Relaxed structures from a DFT study of gaseous CuCp(NCMe); name: (acetonitrile)(cyclopentadienyl)copper

They can include metastable forms and fragments. An ion may have rearranged or come apart. Learned potentials proposed many of the starting structures.

The neutral form of CuCp(NCMe) (7 C, 1 Cu, 8 H and 1 N atoms, singlet), relaxed in ωB97X-D3(BJ):
17
pbc="F F F"
Cu 0.018 -0.276 0.115
C -1.011 -2.222 0.442
C 0.197 -2.459 -0.277
C 1.287 -2.051 0.547
C 0.752 -1.563 1.776
C -0.668 -1.668 1.711
H -2.019 -2.451 0.094
H 0.275 -2.9 -1.271
H 2.345 -2.127 0.294
H 1.33 -1.199 2.626
H -1.368 -1.399 2.503
C -0.216 3.839 -1.617
C -0.138 2.494 -1.051
N -0.078 1.439 -0.607
H 0.058 4.58 -0.853
H 0.476 3.924 -2.468
H -1.24 4.038 -1.963

The cation of CuCp(NCMe) (7 C, 1 Cu, 8 H and 1 N atoms, charge +1, doublet), relaxed in ωB97X-D3(BJ):
17
pbc="F F F"
Cu 0.035 -0.267 0.135
C -1.009 -2.211 0.472
C 0.224 -2.475 -0.281
C 1.29 -2.097 0.515
C 0.745 -1.59 1.784
C -0.664 -1.685 1.742
H -2.02 -2.416 0.115
H 0.273 -2.911 -1.279
H 2.35 -2.174 0.271
H 1.341 -1.228 2.624
H -1.356 -1.414 2.539
C -0.231 3.865 -1.634
C -0.144 2.528 -1.06
N -0.076 1.478 -0.609
H -0.064 4.612 -0.844
H 0.534 3.977 -2.417
H -1.23 4.008 -2.071

The anion of CuCp(NCMe) (7 C, 1 Cu, 8 H and 1 N atoms, charge -1, doublet), relaxed in ωB97X-D3(BJ):
17
pbc="F F F"
Cu -0.185 -0.025 -0.105
C -1.232 -1.736 0.588
C -0.459 -2.121 -0.565
C 0.823 -2.532 -0.104
C 0.847 -2.405 1.304
C -0.406 -1.915 1.736
H -2.301 -1.503 0.595
H -0.834 -2.212 -1.587
H 1.649 -2.865 -0.736
H 1.711 -2.597 1.945
H -0.695 -1.701 2.768
C 0.101 4.032 -1.138
C 0.783 2.85 -0.451
N 0.381 1.717 -0.325
H -0.033 4.857 -0.42
H 0.739 4.412 -1.953
H -0.889 3.746 -1.553
